Relaxed structures from a DFT study of interstitial Zn in Ge (Fd-3m)

They can include metastable forms and reference structures, such as a clean host or a free molecule. Learned potentials proposed many of the starting structures, and made any amorphous part.

A periodic cell (Ge256Zn, charge +1, net moment 1 μB), relaxed in r2SCAN:
257
Lattice="-11.352 11.352 11.352 11.352 -11.352 11.352 11.352 11.352 -11.352" pbc="T T T"
Ge 12.83 7.155 -7.154
Ge 9.917 9.951 -7.11
Ge 8.468 5.676 -5.675
Zn 11.351 5.676 -5.675
Ge 14.235 5.676 -5.675
Ge 11.351 8.559 -5.675
Ge 8.509 11.363 -5.672
Ge 5.674 14.193 -5.674
Ge 7.071 9.956 -4.262
Ge 7.077 4.242 -4.241
Ge 12.83 4.197 -4.196
Ge 9.873 7.155 -4.196
Ge 8.506 2.83 -2.83
Ge 14.254 2.773 -2.772
Ge 5.665 5.679 -2.833
Ge 11.351 5.676 -2.792
Ge 8.449 8.579 -2.772
Ge 5.662 11.366 -2.832
Ge 7.088 1.412 -1.411
Ge 12.765 1.396 -1.395
Ge 18.45 1.419 -1.418
Ge 9.917 4.241 -1.4
Ge 4.252 4.256 -1.415
Ge 15.631 4.262 -1.395
Ge 1.418 7.094 -1.418
Ge 7.071 7.09 -1.395
Ge 12.786 7.111 -1.4
Ge 4.253 9.933 -1.418
Ge 9.938 9.956 -1.395
Ge 7.095 12.775 -1.418
Ge 4.26 15.608 -1.423
Ge 2.842 0.014 -0.013
Ge 8.516 -0.001 0.002
Ge 14.194 -0.013 0.014
Ge 19.868 0.001 0
Ge 0.001 2.841 -0.001
Ge 5.674 2.841 0.002
Ge 11.355 2.834 0.012
Ge 17.041 2.833 0.014
Ge 2.835 5.677 0.002
Ge 8.509 5.679 0.012
Ge 14.194 5.673 0.012
Ge 5.662 8.519 0.014
Ge 11.348 8.518 0.012
Ge 2.835 11.351 0
Ge 8.508 11.366 0.014
Ge 5.677 14.193 0
Ge 2.842 17.031 -0.01
Ge 1.413 -1.396 1.397
Ge 7.098 -1.419 1.42
Ge 12.769 -1.426 1.427
Ge 18.44 -1.412 1.413
Ge 4.256 1.423 1.42
Ge 9.931 1.416 1.425
Ge 15.608 1.419 1.423
Ge 1.417 4.258 1.42
Ge 7.091 4.256 1.425
Ge 12.771 4.257 1.427
Ge -1.418 7.094 1.42
Ge 4.249 7.093 1.427
Ge 9.932 7.095 1.427
Ge 1.419 9.928 1.416
Ge 7.095 9.933 1.423
Ge 4.263 12.764 1.413
Ge 1.434 15.593 1.402
Ge 2.902 -2.773 2.774
Ge 8.517 -2.837 2.838
Ge 14.188 -2.842 2.843
Ge 19.858 -2.83 2.831
Ge 0.003 0.011 2.834
Ge 5.689 0.014 2.834
Ge 11.353 -0.002 2.842
Ge 17.026 0.001 2.842
Ge -2.835 2.839 2.843
Ge 2.838 2.842 2.838
Ge 8.517 2.842 2.84
Ge 14.19 2.837 2.843
Ge -0.001 5.676 2.839
Ge 5.674 5.677 2.842
Ge 11.351 5.676 2.843
Ge -2.839 8.51 2.838
Ge 2.834 8.513 2.843
Ge 8.513 8.515 2.843
Ge 14.186 8.51 2.84
Ge -0.004 11.341 2.834
Ge 5.677 11.351 2.842
Ge 2.845 14.182 2.831
Ge -0.001 17.028 2.794
Ge 18.428 -4.241 4.242
Ge 1.434 12.753 4.242
Ge -1.479 15.549 4.198
Ge 4.275 15.593 4.242
Ge 7.101 -4.257 4.258
Ge 12.769 -4.258 4.259
Ge 4.279 -1.396 4.263
Ge 9.933 -1.419 4.259
Ge 15.603 -1.415 4.257
Ge 1.419 1.426 4.258
Ge 7.102 1.426 4.26
Ge 12.769 1.419 4.259
Ge 18.443 1.424 4.257
Ge -1.419 4.259 4.259
Ge 4.256 4.258 4.259
Ge 9.933 4.258 4.26
Ge 15.608 4.259 4.259
Ge -4.257 7.094 4.259
Ge 1.418 7.093 4.259
Ge 7.095 7.094 4.259
Ge 12.77 7.094 4.26
Ge -1.42 9.926 4.258
Ge 4.26 9.928 4.257
Ge 9.934 9.933 4.259
Ge 7.1 12.767 4.257
Ge 8.518 -5.676 5.677
Ge 14.185 -5.676 5.677
Ge 5.686 -2.834 5.674
Ge 11.351 -2.838 5.677
Ge 17.016 -2.833 5.68
Ge 2.842 0.011 5.674
Ge 8.516 0.002 5.676
Ge 14.186 0.002 5.678
Ge -0.001 2.842 5.677
Ge 5.677 2.841 5.676
Ge 11.351 2.838 5.677
Ge -2.838 5.676 5.677
Ge 2.837 5.676 5.677
Ge 8.514 5.676 5.677
Ge 14.189 5.676 5.677
Ge 0 8.51 5.677
Ge 5.677 8.511 5.678
Ge 11.352 8.514 5.677
Ge -2.843 11.341 5.674
Ge 2.842 11.341 5.68
Ge 8.517 11.35 5.678
Ge 0 14.145 5.677
Ge 5.686 14.186 5.68
Ge 7.101 -7.095 7.096
Ge 12.769 -7.094 7.095
Ge 9.934 -4.258 7.095
Ge 15.602 -4.257 7.096
Ge 4.274 -4.241 7.111
Ge 1.434 -1.401 7.111
Ge 7.099 -1.416 7.097
Ge 12.769 -1.419 7.094
Ge -1.42 1.426 7.096
Ge 4.26 1.424 7.097
Ge 9.934 1.419 7.095
Ge 15.601 1.427 7.094
Ge -4.257 4.258 7.094
Ge 1.418 4.259 7.095
Ge 7.095 4.258 7.095
Ge 12.77 4.258 7.094
Ge -7.096 7.094 7.095
Ge -1.419 7.093 7.095
Ge 4.256 7.094 7.094
Ge 9.933 7.094 7.094
Ge -4.261 9.928 7.097
Ge 1.419 9.926 7.096
Ge 7.102 9.926 7.094
Ge 4.28 12.748 7.09
Ge -1.435 12.753 7.111
Ge 8.517 -8.515 8.516
Ge 14.188 -8.51 8.511
Ge 5.686 -5.679 8.519
Ge 11.351 -5.676 8.515
Ge 2.845 -2.83 8.522
Ge 8.515 -2.842 8.511
Ge 14.186 -2.837 8.516
Ge -0.004 0.011 8.519
Ge 5.676 0.001 8.512
Ge 11.35 -0.002 8.512
Ge -2.84 2.842 8.516
Ge 2.834 2.839 8.511
Ge 8.512 2.837 8.511
Ge 14.186 2.842 8.514
Ge -5.675 5.677 8.512
Ge 0 5.676 8.515
Ge 5.674 5.675 8.512
Ge 11.352 5.676 8.51
Ge -2.835 8.513 8.511
Ge 2.839 8.51 8.516
Ge 8.517 8.51 8.514
Ge 0.003 11.341 8.519
Ge 5.689 11.338 8.52
Ge -5.677 11.351 8.512
Ge 12.769 -9.925 9.926
Ge 9.933 -7.093 9.933
Ge 7.099 -4.256 9.937
Ge 4.263 -1.412 9.94
Ge 9.934 -1.426 9.926
Ge 1.419 1.424 9.937
Ge 7.095 1.419 9.93
Ge 12.771 1.416 9.929
Ge -1.418 4.258 9.933
Ge 4.249 4.259 9.926
Ge 9.932 4.257 9.927
Ge -4.25 7.093 9.926
Ge 1.417 7.094 9.933
Ge 7.091 7.096 9.929
Ge 12.771 7.095 9.927
Ge -7.096 9.933 9.93
Ge -1.42 9.928 9.937
Ge 4.256 9.93 9.934
Ge 9.932 9.937 9.929
Ge 8.508 -0.013 11.339
Ge 5.662 2.833 11.339
Ge 11.348 2.834 11.342
Ge 8.509 5.673 11.342
Ge -5.663 8.519 11.339
Ge 11.355 8.519 11.342
Ge 8.516 -5.677 11.354
Ge 5.677 -2.841 11.354
Ge 11.35 -2.841 11.351
Ge 2.835 0.001 11.354
Ge -0.002 2.841 11.354
Ge -2.836 5.677 11.351
Ge 2.834 5.675 11.351
Ge 0.001 8.511 11.354
Ge 5.674 8.511 11.352
Ge 9.938 1.396 12.749
Ge 7.071 4.263 12.749
Ge -7.072 7.09 12.749
Ge 9.931 -9.928 12.768
Ge 7.102 -7.093 12.779
Ge 4.26 -4.256 12.777
Ge 1.419 -1.415 12.777
Ge 7.095 -1.422 12.772
Ge -1.418 1.426 12.779
Ge 4.253 1.419 12.772
Ge -4.252 4.256 12.768
Ge 1.418 4.258 12.772
Ge -1.419 7.094 12.772
Ge 4.251 7.096 12.768
Ge 9.917 7.111 12.754
Ge 8.449 2.773 14.126
Ge 5.677 -5.677 14.194
Ge -0.002 0.002 14.194
Ge 5.662 -0.013 14.186
Ge -2.837 2.842 14.195
Ge 2.834 2.837 14.19
Ge -5.666 5.679 14.186
Ge -0.001 5.676 14.191
Ge 5.664 5.673 14.186
Ge 4.249 -1.426 15.612
Ge 1.418 1.419 15.611
Ge 7.072 1.396 15.615
Ge -1.418 4.258 15.611
Ge 4.25 4.257 15.609
Ge 5.674 -2.841 17.028
Ge 2.835 -0.001 17.028
Ge 0 2.838 17.029
Ge 5.665 2.834 17.026
Ge 1.417 -1.419 18.447
Ge -1.418 1.419 18.446
Ge 4.252 1.416 18.449
Ge 2.839 -2.837 19.863
Ge 0.001 0.002 19.864
